Relaxed structures from a DFT study of an adlayer of Cp on N-terminated ε-TaN(10-11)

They can include metastable forms and reference structures, such as a clean host or a free molecule. Learned potentials proposed many of the starting structures, and made any amorphous part.

A slab (C40H40N84Ta84), relaxed in rev-vdW-DF2 with the first 98 atoms held:
248
Lattice="14.9646 0 0 -5.2147 13.088 0 0 0 27.5" pbc="T T F"
N 11.251 1.442 6
N 1.955 3.312 6
N 7.623 5.182 6
N -1.673 7.051 6
N 3.996 8.921 6
N 9.664 10.791 6
N 0.368 12.661 6
Ta 7.607 0.112 6.553
Ta 13.276 1.981 6.553
Ta 3.98 3.851 6.553
Ta 9.648 5.721 6.553
Ta 0.352 7.59 6.553
Ta 6.02 9.46 6.553
Ta -3.276 11.33 6.553
N 3.023 0.073 6.961
Ta 1.599 1.541 6.961
N 8.692 1.943 6.961
Ta 7.267 3.411 6.961
N -0.604 3.812 6.961
Ta -2.029 5.281 6.961
N 5.064 5.682 6.961
Ta 3.64 7.15 6.961
N 10.732 7.552 6.961
Ta 9.308 9.02 6.961
N 1.436 9.422 6.961
Ta 0.012 10.89 6.961
N 7.105 11.291 6.961
Ta 5.68 12.76 6.961
Ta 4.886 1.101 7.369
Ta 10.555 2.971 7.369
Ta 1.259 4.841 7.369
Ta 6.927 6.711 7.369
Ta -2.369 8.58 7.369
Ta 3.3 10.45 7.369
Ta 8.968 12.32 7.369
N -0.182 1.239 7.922
N 5.487 3.109 7.922
N 11.155 4.979 7.922
N 1.859 6.848 7.922
N 7.527 8.718 7.922
N -1.769 10.588 7.922
N 3.9 12.457 7.922
N 6.716 0.673 8.447
N 12.385 2.542 8.447
N 3.089 4.412 8.447
N 8.757 6.282 8.447
N -0.539 8.151 8.447
N 5.129 10.021 8.447
N -4.167 11.891 8.447
Ta 8.741 1.212 9
Ta -0.555 3.081 9
Ta 5.113 4.951 9
Ta 10.782 6.821 9
Ta 1.486 8.69 9
Ta 7.154 10.56 9
Ta -2.142 12.43 9
Ta 12.029 0.772 9.408
N 4.157 1.173 9.408
Ta 2.733 2.641 9.408
N 9.826 3.043 9.408
Ta 8.401 4.511 9.408
N 0.529 4.912 9.408
Ta -0.895 6.381 9.408
N 6.198 6.782 9.408
Ta 4.773 8.251 9.408
N -3.098 8.652 9.408
Ta 10.442 10.12 9.408
N 2.57 10.521 9.408
Ta 1.146 11.99 9.408
N 8.239 12.391 9.408
Ta 0.352 0.332 9.816
Ta 6.02 2.201 9.816
Ta 11.689 4.071 9.816
Ta 2.393 5.941 9.816
Ta 8.061 7.811 9.816
Ta -1.235 9.68 9.816
Ta 4.433 11.55 9.816
N 10.248 0.469 10.369
N 0.952 2.339 10.369
N 6.62 4.209 10.369
N 12.289 6.078 10.369
N 2.993 7.948 10.369
N 8.661 9.818 10.369
N -0.635 11.688 10.369
N 7.85 1.772 10.894
N -1.446 3.642 10.894
N 4.223 5.512 10.894
N 9.891 7.382 10.894
N 0.595 9.251 10.894
N 6.263 11.121 10.894
N -3.033 12.991 10.894
Ta 4.206 0.442 11.447
Ta 9.875 2.312 11.447
Ta 0.579 4.181 11.447
Ta 6.247 6.051 11.447
Ta -3.049 7.921 11.447
Ta 2.619 9.79 11.447
Ta 8.288 11.66 11.447
N 14.594 0.395 11.845
Ta 13.176 1.867 11.836
Ta 3.867 3.735 11.847
N 10.97 4.134 11.84
Ta 9.549 5.604 11.829
Ta 0.235 7.473 11.841
Ta 5.916 9.342 11.838
N -1.964 9.754 11.842
Ta -3.397 11.209 11.827
Ta 2.294 13.08 11.834
N 5.291 2.264 11.87
N 1.657 6.017 11.87
N 7.338 7.865 11.856
N 3.711 11.607 11.872
Ta 1.487 1.431 12.276
Ta 7.15 3.304 12.273
Ta 12.837 5.174 12.255
Ta 3.521 7.048 12.292
Ta 9.206 8.905 12.258
Ta -0.098 10.786 12.279
Ta 5.572 12.652 12.27
N 11.389 1.578 12.778
N 2.075 3.447 12.787
N 7.774 5.313 12.803
N -1.549 7.172 12.788
N 4.139 9.061 12.812
N 9.791 10.923 12.785
N 0.515 12.795 12.789
N 3.318 0.949 13.374
N 9 2.874 13.365
N -0.315 4.7 13.415
N 5.349 6.596 13.405
N 11.039 8.467 13.366
N 1.729 10.319 13.405
N 7.417 12.207 13.369
Ta 5.41 1.534 13.933
Ta 11.079 3.43 13.879
Ta 1.766 5.281 13.947
Ta 7.442 7.151 13.905
Ta -1.844 9.033 13.9
Ta 3.822 10.894 13.937
Ta 9.5 12.77 13.902
Ta 8.648 1.055 14.232
Ta -0.717 2.868 14.207
N 12.08 5.24 14.217
Ta 10.66 6.631 14.177
N 8.458 8.969 14.217
Ta 7.048 10.364 14.154
N 0.766 1.524 14.291
N 6.428 3.387 14.301
Ta 4.964 4.775 14.303
N 2.789 7.142 14.326
Ta 1.306 8.52 14.32
N -0.826 10.865 14.294
Ta -2.306 12.229 14.295
N 4.863 12.735 14.27
Ta 11.947 0.716 14.679
Ta 2.669 2.529 14.676
Ta 8.315 4.426 14.702
Ta -1.109 6.305 14.745
Ta 4.705 8.183 14.715
Ta 10.324 10.052 14.741
Ta 1.078 11.918 14.698
N 6.916 0.692 15.046
N 8.955 6.294 15.042
N 12.498 2.576 15.101
N 3.197 4.37 15.106
N -0.527 8.155 15.134
N 5.383 10.063 15.081
N -4.124 11.882 15.118
C 4.556 0.219 15.977
C 6.558 5.824 15.956
C 2.935 9.593 16.024
C 4.464 1.725 16.097
C 0.722 5.402 16.146
C 6.544 7.337 16.055
C 2.918 11.104 16.14
H 7.484 7.844 16.301
H 8.729 12.11 16.256
H 9.609 1.081 16.436
H 5.36 2.27 16.415
H 7.459 5.353 16.421
H 9.757 7.881 16.393
H 3.839 11.626 16.421
C 8.996 1.991 16.499
C 9.64 3.309 16.503
H 10.729 3.428 16.487
H -0.642 3.565 16.504
H 10.69 5.617 16.515
H -0.011 6.219 16.453
C 1.596 9.169 16.489
C -1.944 12.799 16.475
H 0.196 12.885 16.517
C 8.129 12.991 16.499
H -1.847 4.851 16.62
H 3.762 9.098 16.56
C 0.288 4.1 16.723
C 5.351 5.385 16.67
C 10.106 8.87 16.691
C 3.22 1.993 16.85
H -2.097 11.763 16.788
H 6.13 11.975 16.789
C -2.077 5.887 16.919
H 2.431 6.667 16.872
C 5.402 7.691 16.922
H 1.389 8.187 16.916
H -2.643 8.558 16.896
C 1.71 11.442 16.907
C 6.74 12.873 16.91
C 2.534 0.782 17.019
H 5.171 4.351 16.969
C 1.834 5.782 17.035
C -3.509 9.199 17.046
C 0.908 10.3 17.009
H -0.082 1.408 17.088
C 13.879 1.019 17.232
C 11.457 6.014 17.17
H 8.168 9.897 17.201
C 9.258 9.889 17.232
C 8.809 4.139 17.323
C 4.766 6.489 17.3
C 7.881 2.056 17.391
H 3.054 2.904 17.411
H 1.584 0.654 17.535
H 5.411 8.586 17.546
H -0.071 10.248 17.489
H 1.626 12.324 17.536
H 7.199 1.237 17.599
H 9.076 5.137 17.661
C 11.708 0.825 17.846
C 7.76 3.349 17.873
C 1.014 3.826 17.857
C -3.568 10.332 17.901
C 12.891 1.571 18.038
C 1.977 4.867 18.047
H 3.983 6.438 18.048
C 10.068 10.755 18.009
C -1.454 6.36 18.163
H 10.759 1.014 18.345
H -0.388 6.366 18.389
C 11.247 6.556 18.414
H -2.72 10.788 18.409
H 0.88 2.963 18.509
H 6.985 3.72 18.543
H 12.98 2.471 18.646
H 9.71 11.622 18.562
H 2.712 4.898 18.852
H 10.285 6.8 18.867
C -2.437 6.789 19.023
H -2.278 7.233 20.005

A slab (C40H40N84Ta84), relaxed in rev-vdW-DF2 with the first 98 atoms held:
248
Lattice="14.9646 0 0 -5.2147 13.088 0 0 0 27.5" pbc="T T F"
N 11.251 1.442 6
N 1.955 3.312 6
N 7.623 5.182 6
N -1.673 7.051 6
N 3.996 8.921 6
N 9.664 10.791 6
N 0.368 12.661 6
Ta 7.607 0.112 6.553
Ta 13.276 1.981 6.553
Ta 3.98 3.851 6.553
Ta 9.648 5.721 6.553
Ta 0.352 7.59 6.553
Ta 6.02 9.46 6.553
Ta -3.276 11.33 6.553
N 3.023 0.073 6.961
Ta 1.599 1.541 6.961
N 8.692 1.943 6.961
Ta 7.267 3.411 6.961
N -0.604 3.812 6.961
Ta -2.029 5.281 6.961
N 5.064 5.682 6.961
Ta 3.64 7.15 6.961
N 10.732 7.552 6.961
Ta 9.308 9.02 6.961
N 1.436 9.422 6.961
Ta 0.012 10.89 6.961
N 7.105 11.291 6.961
Ta 5.68 12.76 6.961
Ta 4.886 1.101 7.369
Ta 10.555 2.971 7.369
Ta 1.259 4.841 7.369
Ta 6.927 6.711 7.369
Ta -2.369 8.58 7.369
Ta 3.3 10.45 7.369
Ta 8.968 12.32 7.369
N -0.182 1.239 7.922
N 5.487 3.109 7.922
N 11.155 4.979 7.922
N 1.859 6.848 7.922
N 7.527 8.718 7.922
N -1.769 10.588 7.922
N 3.9 12.457 7.922
N 6.716 0.673 8.447
N 12.385 2.542 8.447
N 3.089 4.412 8.447
N 8.757 6.282 8.447
N -0.539 8.151 8.447
N 5.129 10.021 8.447
N -4.167 11.891 8.447
Ta 8.741 1.212 9
Ta -0.555 3.081 9
Ta 5.113 4.951 9
Ta 10.782 6.821 9
Ta 1.486 8.69 9
Ta 7.154 10.56 9
Ta -2.142 12.43 9
Ta 12.029 0.772 9.408
N 4.157 1.173 9.408
Ta 2.733 2.641 9.408
N 9.826 3.043 9.408
Ta 8.401 4.511 9.408
N 0.529 4.912 9.408
Ta -0.895 6.381 9.408
N 6.198 6.782 9.408
Ta 4.773 8.251 9.408
N -3.098 8.652 9.408
Ta 10.442 10.12 9.408
N 2.57 10.521 9.408
Ta 1.146 11.99 9.408
N 8.239 12.391 9.408
Ta 0.352 0.332 9.816
Ta 6.02 2.201 9.816
Ta 11.689 4.071 9.816
Ta 2.393 5.941 9.816
Ta 8.061 7.811 9.816
Ta -1.235 9.68 9.816
Ta 4.433 11.55 9.816
N 10.248 0.469 10.369
N 0.952 2.339 10.369
N 6.62 4.209 10.369
N 12.289 6.078 10.369
N 2.993 7.948 10.369
N 8.661 9.818 10.369
N -0.635 11.688 10.369
N 7.85 1.772 10.894
N -1.446 3.642 10.894
N 4.223 5.512 10.894
N 9.891 7.382 10.894
N 0.595 9.251 10.894
N 6.263 11.121 10.894
N -3.033 12.991 10.894
Ta 4.206 0.442 11.447
Ta 9.875 2.312 11.447
Ta 0.579 4.181 11.447
Ta 6.247 6.051 11.447
Ta -3.049 7.921 11.447
Ta 2.619 9.79 11.447
Ta 8.288 11.66 11.447
N 14.587 0.4 11.837
Ta 13.162 1.863 11.838
Ta 3.864 3.734 11.842
N 10.972 4.135 11.827
Ta 9.545 5.602 11.826
Ta 0.237 7.476 11.842
Ta 5.917 9.341 11.839
N -1.964 9.757 11.841
Ta -3.399 11.21 11.825
Ta 2.3 13.082 11.841
N 5.292 2.267 11.872
N 1.658 6.018 11.868
N 7.336 7.863 11.859
N 3.717 11.603 11.874
Ta 12.844 5.186 12.246
Ta 1.486 1.432 12.269
Ta 7.152 3.307 12.271
Ta 3.519 7.043 12.29
Ta 9.2 8.903 12.259
Ta -0.094 10.788 12.28
Ta 5.58 12.655 12.284
N 11.394 1.557 12.834
N 2.074 3.447 12.784
N 7.77 5.311 12.805
N -1.548 7.179 12.787
N 4.139 9.049 12.808
N 9.786 10.924 12.775
N 0.519 12.798 12.798
N 3.317 0.952 13.368
N 9.006 2.879 13.36
N -0.315 4.711 13.405
N 5.353 6.581 13.408
N 11.038 8.473 13.361
N 1.731 10.321 13.407
N 7.42 12.219 13.408
Ta 5.411 1.538 13.935
Ta 11.109 3.45 13.861
Ta 1.761 5.282 13.947
Ta 7.451 7.136 13.914
Ta -1.847 9.044 13.894
Ta 3.823 10.879 13.933
Ta 9.503 12.773 13.894
Ta 8.643 1.041 14.187
Ta -0.715 2.874 14.181
N 12.088 5.256 14.212
Ta 10.656 6.63 14.159
N 8.458 8.973 14.225
Ta 7.043 10.367 14.163
N 0.756 1.521 14.286
N 6.412 3.386 14.264
Ta 4.956 4.764 14.301
N 2.785 7.136 14.322
Ta 1.306 8.52 14.322
N -0.829 10.873 14.296
Ta -2.307 12.24 14.293
N 4.839 12.721 14.251
Ta 2.657 2.528 14.667
Ta 8.325 4.41 14.731
Ta -1.108 6.312 14.747
Ta 4.704 8.15 14.719
Ta 10.325 10.063 14.72
Ta 1.075 11.912 14.701
Ta 11.933 0.713 14.866
N 8.972 6.292 15.039
N 6.947 0.699 15.06
N 12.508 2.661 15.072
N 3.186 4.371 15.101
N -0.532 8.161 15.13
N 5.354 10.02 15.063
N -4.143 11.892 15.124
C 4.521 0.268 15.999
C 6.634 5.787 15.992
C 2.888 9.58 16.04
C 4.465 1.777 16.093
C 0.703 5.416 16.143
C 6.588 7.31 16.076
C 2.904 11.092 16.123
H 9.155 1.843 16.248
H 7.511 7.841 16.333
H 5.373 2.323 16.365
H 9.776 7.999 16.411
H 3.846 11.584 16.368
C -2.037 12.914 16.417
H -0.674 3.607 16.479
H 7.519 5.34 16.523
H -0.035 6.228 16.46
C 1.534 9.211 16.502
C 8.621 2.729 16.627
C 5.379 5.352 16.624
H 10.625 5.969 16.644
H 3.702 9.071 16.581
H 6.539 11.152 16.567
H 9.013 12.326 16.577
H 0.116 12.906 16.58
C 0.261 4.118 16.721
H 12.997 4.881 16.661
C 10.152 8.975 16.722
C 6.769 12.206 16.696
C 8.059 12.827 16.712
H 10.452 4.027 16.78
H -2.587 8.632 16.769
H -2.228 11.907 16.801
C 2.461 0.946 16.935
C 3.245 2.096 16.85
H 2.387 6.696 16.891
C 5.418 7.656 16.91
H 1.281 8.237 16.923
C 1.721 11.485 16.902
H 5.216 4.326 16.957
C 1.806 5.797 17.04
C -2.09 5.934 16.966
C -3.432 9.281 16.983
C 0.883 10.369 17.016
C 11.027 0.102 17.085
C 9.418 3.848 17.062
C 13.093 1.068 17.163
C 4.767 6.453 17.241
H 4.745 13.04 17.218
H 13.882 1.805 17.269
C 11.475 6.232 17.268
H 1.465 0.884 17.374
C 11.72 1.295 17.39
H 3.078 3.041 17.352
C 9.358 9.926 17.435
H 6.777 1.828 17.523
C 7.522 2.619 17.542
H 5.399 8.544 17.544
H 8.27 9.935 17.478
H -0.096 10.35 17.496
H 1.665 12.397 17.493
H 11.265 2.233 17.696
C 0.98 3.841 17.858
C -3.419 10.353 17.912
H 3.956 6.389 17.957
C 1.946 4.881 18.051
C 8.761 4.433 18.165
C -1.376 6.353 18.186
C 10.227 10.75 18.181
H -0.314 6.234 18.388
H -2.53 10.764 18.388
H 0.841 2.98 18.512
C 7.608 3.667 18.459
C 11.377 6.815 18.507
H 9.104 5.315 18.702
H 9.924 11.561 18.842
H 2.672 4.915 18.864
H 10.468 7.194 18.973
C -2.27 6.905 19.069
H 6.894 3.882 19.253
H -2.025 7.334 20.041
